Relaxed surfaces of Ag2CdGeTe2Se2 (C2)

Miller indices refer to the conventional cell with roughly a = 13.9 Å, b = 6.2 Å, c = 6.2 Å, beta = 115.5°. A slab's termination, or an adsorbate's site, needn't be the most stable one. Unless it was free, the lattice is the bulk crystal's, which may come from another functional.

A (101) slab (8 Ag, 4 Cd, 4 Ge, 8 Se and 8 Te atoms), relaxed in r2SCAN+rVV10 with the first 16 atoms held:
32
Lattice="6.1002 0 0 0 17.0968 0 0 0 21.2497" pbc="T T F"
Ag 2.922 3.942 9.389
Te 4.743 6.05 9.429
Cd 3.138 8.384 9.53
Se 4.512 14.915 9.454
Ge 3.238 16.933 9.53
Se 4.512 1.854 9.607
Te 4.743 10.719 9.632
Ag 2.922 12.826 9.672
Se 1.462 8.462 11.643
Ag 5.972 14.587 11.578
Te 1.692 16.694 11.618
Cd 0.087 1.932 11.719
Ge 0.188 10.48 11.719
Te 1.692 4.267 11.82
Se 1.462 12.498 11.796
Ag 5.972 6.374 11.861
Te 2.029 12.542 7.019
Se 1.531 4.189 7.135
Se 1.715 8.093 7.244
Te 1.999 17.032 7.277
Ge 0.695 6.15 7.925
Ag 0.756 10.402 7.953
Cd 0.619 14.64 7.995
Ag 0.493 2.021 8.114
Ag 3.543 8.295 13.136
Ge 3.745 4.166 13.325
Cd 3.669 12.773 13.254
Ag 3.807 17.011 13.296
Se 4.765 2.223 14.006
Te 5.049 10.381 13.973
Se 4.581 6.127 14.115
Te 5.079 14.871 14.231
